Relaxed structures from a DFT study of N on O's site in a stack of monoclinic HfO2(010) between W(110) electrodes with 5.6 more O per nm²

They can include metastable forms and reference structures, such as a clean host or a free molecule. Learned potentials proposed many of the starting structures, and made any amorphous part.

A periodic cell (Hf56NO123W75), relaxed in r2SCAN:
255
Lattice="10.59 0 0 -1.6816 10.0883 0 -0.566 0.2273 30.3975" pbc="T T T"
W 2.538 0.886 0.048
W 5.696 6.858 0.012
W 10.483 0.063 0.136
W 2.701 3.506 0.072
W 0.284 5.489 0.095
W 3.085 8.822 0.067
W 6.428 0.452 2.148
W 9.13 1.128 2.231
W 3.991 2.472 2.237
W 6.68 3.136 2.167
W 9.384 3.806 2.217
W 1.487 4.479 2.248
W 4.218 5.161 2.207
W 6.917 5.833 2.171
W -0.977 6.516 2.209
W 4.475 7.859 2.164
W 7.179 8.519 2.189
W 2.022 9.857 2.203
W 1.242 1.804 2.266
W 1.728 7.16 2.251
W -0.697 9.193 2.256
W 5.203 1.447 4.408
W 7.901 2.124 4.436
W 2.739 3.469 4.446
W 5.465 4.144 4.432
W 8.158 4.818 4.44
W 3 6.153 4.433
W 5.708 6.824 4.445
W 0.541 8.179 4.447
W 3.264 8.851 4.424
W 5.966 9.517 4.444
W 10.344 0.103 4.467
W 2.469 0.78 4.451
W 0.012 2.805 4.461
W 0.274 5.48 4.488
W 8.409 7.501 4.458
W 3.948 2.445 6.624
W 2.057 9.845 6.633
W 6.422 0.418 6.678
W 9.131 1.105 6.72
W 1.24 1.783 6.651
W 6.667 3.123 6.656
W 9.372 3.801 6.728
W 1.486 4.48 6.707
W 4.222 5.122 6.679
W 6.959 5.826 6.706
W -0.956 6.491 6.701
W 1.796 7.174 6.654
W 4.486 7.832 6.684
W 7.184 8.5 6.743
W -0.701 9.17 6.689
W 0.647 8.158 8.74
W 10.372 0.108 8.85
W 2.467 0.754 8.827
W 5.155 1.445 8.828
W 5.335 4.094 8.822
W 7.765 2.101 8.908
W -0.005 2.783 8.95
W 2.676 3.304 8.899
W 8.205 4.74 8.947
W 0.38 5.512 8.93
W 3.012 6.064 8.917
W 5.653 6.705 8.874
W 3.286 8.76 8.939
W 5.931 9.576 8.938
W 8.594 7.399 9.137
O 4.932 8.329 10.245
O -0.708 4.423 10.275
N 4.576 5.606 10.325
O 7.133 6.346 10.347
O 7.689 9.002 10.262
O 7.769 0.848 10.644
O -0.252 1.424 10.639
O 7.726 3.506 10.585
O 1.713 5.774 10.624
O 1.992 8.463 10.649
O 2.401 0.631 10.815
O 5.083 0.963 10.804
O 3.02 3.291 10.902
O -1.285 6.902 11.049
Hf 1.42 2.196 11.637
Hf 6.516 2.171 11.637
Hf 0.583 7.227 11.709
Hf 5.799 7.18 11.768
Hf 9.278 0.128 12.032
Hf 3.154 4.977 12.008
Hf 8.496 5.032 11.999
Hf 2.217 10.062 12.112
O 6.707 3.971 12.723
O 5.982 8.966 12.677
O 1.425 3.919 12.759
O 0.597 8.895 12.841
O 0.092 1.304 13.14
O 7.996 1.37 13.148
O 4.564 6.32 13.083
O 7.234 6.383 13.12
O 2.714 1.326 13.242
O 5.37 1.3 13.229
O -0.666 6.269 13.229
O 1.949 6.358 13.181
O 9.345 3.864 13.428
O 3.289 8.878 13.437
O 8.514 8.946 13.448
O 4.054 3.885 13.529
Hf 0.521 4.931 14.239
Hf 5.785 4.912 14.233
Hf -0.393 10.004 14.242
Hf 4.945 9.99 14.194
Hf 8.508 7.231 14.633
Hf 4.019 2.175 14.691
Hf 9.308 2.199 14.658
Hf 3.182 7.228 14.67
O 0.432 3.212 15.346
O 5.755 3.223 15.35
O 4.938 8.259 15.292
O -0.406 8.282 15.355
O 2.593 0.781 15.724
O 7.898 0.786 15.668
O 1.761 5.833 15.703
O 7.061 5.833 15.662
O -0.063 0.78 15.776
O 5.257 0.761 15.792
O -0.889 5.827 15.807
O 4.4 5.835 15.762
O 8.393 3.237 16.129
O 2.263 8.283 16.121
O 7.57 8.27 16.126
O 3.099 3.234 16.156
Hf 1.374 2.164 16.833
Hf 6.681 2.153 16.826
Hf 0.529 7.206 16.825
Hf 5.844 7.208 16.802
Hf 7.582 9.988 17.25
Hf 3.128 4.961 17.259
Hf 8.423 4.96 17.257
Hf 2.284 10.001 17.261
O 1.385 3.909 17.912
O 6.679 3.901 17.909
O 0.547 8.944 17.922
O 5.831 8.95 17.891
O 0.103 1.286 18.298
O 5.4 1.296 18.301
O -0.739 6.344 18.311
O 4.563 6.34 18.282
O 2.749 1.302 18.366
O 8.046 1.293 18.36
O 7.205 6.346 18.352
O 1.911 6.353 18.352
O 4.035 3.903 18.745
O 9.325 3.893 18.736
O 3.199 8.947 18.745
O 8.475 8.945 18.754
Hf 0.478 4.938 19.411
Hf 5.777 4.943 19.409
Hf -0.358 9.988 19.417
Hf 4.943 9.992 19.412
Hf 4.034 2.16 19.847
Hf 3.196 7.211 19.838
Hf 9.329 2.16 19.857
Hf 8.489 7.208 19.852
O 0.473 3.198 20.499
O 5.769 3.21 20.516
O -0.364 8.255 20.51
O 4.947 8.259 20.503
O 1.768 5.818 20.849
O 2.614 0.752 20.871
O 7.909 0.759 20.892
O 7.062 5.826 20.872
O -0.041 0.771 20.995
O 5.262 0.772 20.974
O -0.875 5.812 20.961
O 4.42 5.826 20.952
O 3.104 3.204 21.302
O 8.405 3.209 21.32
O 2.289 8.259 21.329
O 7.599 8.258 21.367
Hf 1.392 2.132 22.009
Hf 6.689 2.147 22.013
Hf 0.56 7.19 21.992
Hf 5.86 7.216 22.006
Hf 3.141 4.942 22.403
Hf 8.434 4.948 22.439
Hf 2.318 9.984 22.448
Hf 7.591 9.984 22.482
O 1.408 3.88 23.061
O 6.707 3.879 23.105
O 0.566 8.918 23.129
O 5.854 8.936 23.14
O 0.116 1.246 23.548
O 2.768 1.288 23.483
O 5.421 1.276 23.517
O 1.943 6.34 23.476
O 4.588 6.349 23.475
O 7.233 6.339 23.547
O -0.727 6.35 23.474
O 8.051 1.279 23.566
O 4.075 3.9 23.85
O 9.338 3.868 23.871
O 3.229 8.927 23.935
O 8.474 8.921 24.004
Hf 0.498 4.936 24.528
Hf 5.81 4.962 24.559
Hf -0.355 9.914 24.592
Hf 4.936 9.955 24.65
Hf 3.985 2.191 24.993
Hf 3.253 7.165 25.023
Hf 9.278 2.165 25.064
Hf 8.517 7.177 25.111
O 0.39 3.227 25.638
O 5.634 3.318 25.756
O 4.939 8.246 25.81
O -0.386 8.269 25.84
O 2.542 0.791 25.95
O 1.848 5.778 25.921
O 7.133 5.782 26.037
O 7.828 0.777 26.105
O -0.805 5.78 26.075
O 4.489 5.808 26.132
O 5.18 0.895 26.28
O 2.955 3.232 26.346
O 8.21 3.261 26.373
O 2.264 8.313 26.394
O -0.182 0.861 26.48
O 7.497 8.266 26.581
Hf 0.768 7.01 27.138
Hf 6.578 2.333 27.242
Hf 5.955 6.989 27.204
Hf 1.245 2.34 27.265
Hf 2.032 10.007 27.434
Hf 3.509 4.705 27.697
Hf 8.873 4.753 27.714
Hf 7.382 9.966 27.658
O -0.498 3.14 28.293
O 2.29 1.024 28.446
O 2.447 6.337 28.401
O 1.939 3.769 28.505
O -0.208 5.915 28.494
O 7.5 1.031 28.64
O 4.815 3.027 28.559
O 7.689 6.319 28.647
O 1.034 8.556 28.62
O 7.319 3.689 28.719
O 5.09 5.759 28.689
O 5.821 8.414 28.747
O -1.796 9.013 29.006
O 3.376 10.242 29.018
W -0.5 2.963 30.287
W 7.889 7.648 30.338
W -0.087 8.459 30.334
W 5.473 9.789 30.305
W 4.625 1.751 30.352
W 7.474 2.328 30.382
W 4.855 4.372 30.356
W 7.615 5.02 30.379
W 2.424 6.409 30.388
